Relaxed structures: Ta2Al

In Ta2Al, every Al atom was replaced by Ga or Sn. Each began in the structure of Ta2Al, and the atoms and the lattice relaxed within its symmetry.

Ta2Al (P63/mmc), relaxed in PBEsol (our DFT code):
{"group": "P6_3/mmc", "cell": {"a": 4.614, "c": 5.449}, "sites": [["Al", "2d", "1/3", "2/3", 0.75], ["Ta", "2a", 0, 0, 0], ["Ta", "2c", "1/3", "2/3", 0.25]]}

Ta2Al (P63/mmc), relaxed in vdW-DF3-opt2 (Quantum ESPRESSO):
{"group": "P6_3/mmc", "cell": {"a": 4.629, "c": 5.463}, "sites": [["Al", "2d", "1/3", "2/3", 0.75], ["Ta", "2a", 0, 0, 0], ["Ta", "2c", "1/3", "2/3", 0.25]]}

Ta2Al (P63/mmc), relaxed in HSEsol+SOC (our DFT code):
{"group": "P6_3/mmc", "cell": {"a": 4.606, "c": 5.442}, "sites": [["Al", "2d", "1/3", "2/3", 0.75], ["Ta", "2a", 0, 0, 0], ["Ta", "2c", "1/3", "2/3", 0.25]]}

Ta2Ga (P63/mmc), relaxed in PBEsol (our DFT code):
{"group": "P6_3/mmc", "cell": {"a": 4.588, "c": 5.42}, "sites": [["Ga", "2d", "1/3", "2/3", 0.75], ["Ta", "2a", 0, 0, 0], ["Ta", "2c", "1/3", "2/3", 0.25]]}

Ta2Ga (P63/mmc), relaxed in vdW-DF3-opt2 (Quantum ESPRESSO):
{"group": "P6_3/mmc", "cell": {"a": 4.604, "c": 5.434}, "sites": [["Ga", "2d", "1/3", "2/3", 0.75], ["Ta", "2a", 0, 0, 0], ["Ta", "2c", "1/3", "2/3", 0.25]]}

Ta2Ga (P63/mmc), relaxed in LDA (GPAW):
{"group": "P6_3/mmc", "cell": {"a": 4.56, "c": 5.373}, "sites": [["Ga", "2d", "1/3", "2/3", 0.75], ["Ta", "2a", 0, 0, 0], ["Ta", "2c", "1/3", "2/3", 0.25]]}

Ta2Ga (P63/mmc), relaxed in r2SCAN (VASP):
{"group": "P6_3/mmc", "cell": {"a": 4.618, "c": 5.447}, "sites": [["Ga", "2d", "1/3", "2/3", 0.75], ["Ta", "2a", 0, 0, 0], ["Ta", "2c", "1/3", "2/3", 0.25]]}

Ta2Ga (P63/mmc), relaxed in HSE06 (our DFT code):
{"group": "P6_3/mmc", "cell": {"a": 4.62, "c": 5.447}, "sites": [["Ga", "2d", "1/3", "2/3", 0.75], ["Ta", "2a", 0, 0, 0], ["Ta", "2c", "1/3", "2/3", 0.25]]}

Ta2Ga (P63/mmc), relaxed in HSEsol+SOC (our DFT code):
{"group": "P6_3/mmc", "cell": {"a": 4.582, "c": 5.414}, "sites": [["Ga", "2d", "1/3", "2/3", 0.75], ["Ta", "2a", 0, 0, 0], ["Ta", "2c", "1/3", "2/3", 0.25]]}

Ta2Sn (P63/mmc), unstable to distortion according to a learned potential, relaxed in PBEsol (our DFT code):
{"group": "P6_3/mmc", "cell": {"a": 4.784, "c": 5.615}, "sites": [["Sn", "2d", "1/3", "2/3", 0.75], ["Ta", "2a", 0, 0, 0], ["Ta", "2c", "1/3", "2/3", 0.25]]}

Ta2Sn (P63/mmc), unstable to distortion according to a learned potential, relaxed in LDA (GPAW):
{"group": "P6_3/mmc", "cell": {"a": 4.742, "c": 5.568}, "sites": [["Sn", "2d", "1/3", "2/3", 0.75], ["Ta", "2a", 0, 0, 0], ["Ta", "2c", "1/3", "2/3", 0.25]]}

Ta2Sn (P63/mmc), unstable to distortion according to a learned potential, relaxed in HSEsol+SOC (our DFT code):
{"group": "P6_3/mmc", "cell": {"a": 4.775, "c": 5.6}, "sites": [["Sn", "2d", "1/3", "2/3", 0.75], ["Ta", "2a", 0, 0, 0], ["Ta", "2c", "1/3", "2/3", 0.25]]}

Ta2Sn (P63/mmc), held on the lattice of Ta2Al, relaxed in PBEsol (our DFT code):
{"group": "P6_3/mmc", "cell": {"a": 4.614, "c": 5.449}, "sites": [["Sn", "2d", "1/3", "2/3", 0.75], ["Ta", "2a", 0, 0, 0], ["Ta", "2c", "1/3", "2/3", 0.25]]}

Ta2Sn (P63/mmc), held on the lattice of Ta2Al, relaxed in LDA (GPAW):
{"group": "P6_3/mmc", "cell": {"a": 4.58, "c": 5.402}, "sites": [["Sn", "2d", "1/3", "2/3", 0.75], ["Ta", "2a", 0, 0, 0], ["Ta", "2c", "1/3", "2/3", 0.25]]}

Ta2Sn (P63/mmc), held on the lattice of Ta2Al, relaxed in r2SCAN (VASP):
{"group": "P6_3/mmc", "cell": {"a": 4.641, "c": 5.472}, "sites": [["Sn", "2d", "1/3", "2/3", 0.75], ["Ta", "2a", 0, 0, 0], ["Ta", "2c", "1/3", "2/3", 0.25]]}

Ta2Sn (P63/mmc), held on the lattice of Ta2Al, relaxed in HSE06 (our DFT code):
{"group": "P6_3/mmc", "cell": {"a": 4.639, "c": 5.468}, "sites": [["Sn", "2d", "1/3", "2/3", 0.75], ["Ta", "2a", 0, 0, 0], ["Ta", "2c", "1/3", "2/3", 0.25]]}

Ta2Sn (P63/mmc), held on the lattice of Ta2Al, relaxed in HSEsol+SOC (our DFT code):
{"group": "P6_3/mmc", "cell": {"a": 4.606, "c": 5.442}, "sites": [["Sn", "2d", "1/3", "2/3", 0.75], ["Ta", "2a", 0, 0, 0], ["Ta", "2c", "1/3", "2/3", 0.25]]}
